Relaxed structures: F-43m ZnSe(110) on F-43m InP(110)

1 cell of ZnSe(110) on 1 of InP(110), with [1-10] along [1-10]; the film is strained by +4.3% and +4.3% in the plane and −2.5% along its normal. The learned potential PET-MAD placed the film on the substrate, for up to three pairs of terminations. DFT then relaxed up to 6 Å on each side of the interface, with the rest of the substrate held and the rest of the film rigid, and the same atoms of each slab alone.

The interface (11 In, 11 P, 10 Se and 10 Zn atoms), relaxed in r2SCAN+rVV10:
42
Lattice="4.162 0 0 0 5.886 0 0 0 53.76" pbc="T T F"
P 2.079 4.235 6.588
In 4.16 5.468 7.249
In 2.084 2.93 8.808
P 0.002 1.466 8.908
P 2.082 4.383 10.942
In 0.002 5.865 11.002
P 0 1.472 13.048
In 2.081 2.943 13.048
In 0 0 15.129
P 2.081 4.415 15.129
P 0 1.472 17.21
In 2.081 2.943 17.21
In 0 0 19.291
P 2.081 4.415 19.291
P 0 1.472 21.372
In 2.081 2.943 21.372
In 4.159 5.881 23.446
P 2.078 4.409 23.452
P 4.156 1.474 25.518
In 2.075 2.947 25.541
In 4.154 5.815 27.53
P 2.074 4.369 27.648
Zn 2.068 3.004 29.541
Se 4.149 1.566 29.643
Se 2.066 4.477 31.535
Zn 4.15 5.88 31.559
Se 4.146 1.539 33.476
Zn 2.067 2.951 33.481
Zn 4.145 0.009 35.417
Se 2.064 4.475 35.417
Se 4.145 1.532 37.362
Zn 2.064 2.952 37.362
Zn 4.145 0.009 39.308
Se 2.064 4.475 39.308
Se 4.145 1.532 41.253
Zn 2.064 2.952 41.254
Zn 4.148 0.001 43.177
Se 2.064 4.46 43.207
Se 4.146 1.529 45.149
Zn 2.068 2.943 45.199
Zn 4.144 5.469 46.584
Se 2.065 4.38 47.172

The strained slab of F-43m ZnSe(110) alone (10 Se and 10 Zn atoms), relaxed in r2SCAN+rVV10:
20
Lattice="4.162 0 0 0 5.886 0 0 0 30.72" pbc="T T F"
Se 4.146 1.438 6.524
Zn 2.064 2.524 7.111
Se 2.064 4.471 8.549
Zn 4.148 5.885 8.495
Se 4.145 1.512 10.488
Zn 2.067 2.941 10.518
Zn 4.145 0.009 12.441
Se 2.064 4.475 12.441
Se 4.145 1.532 14.387
Zn 2.064 2.952 14.387
Zn 4.145 0.009 16.333
Se 2.064 4.475 16.332
Se 4.145 1.532 18.278
Zn 2.064 2.952 18.278
Zn 4.148 0.001 20.202
Se 2.064 4.46 20.232
Se 4.146 1.529 22.174
Zn 2.068 2.943 22.223
Zn 4.144 5.469 23.609
Se 2.065 4.38 24.197
